Relaxed crystal structures

Nb2B (I4/m), relaxed in r2SCAN:
{"group": "I4/m", "cell": {"a": 5.767, "c": 4.947}, "sites": [["Nb", "8h", 0.1777, 0.6567, 0], ["B", "4e", 0, 0, 0.1936]]}
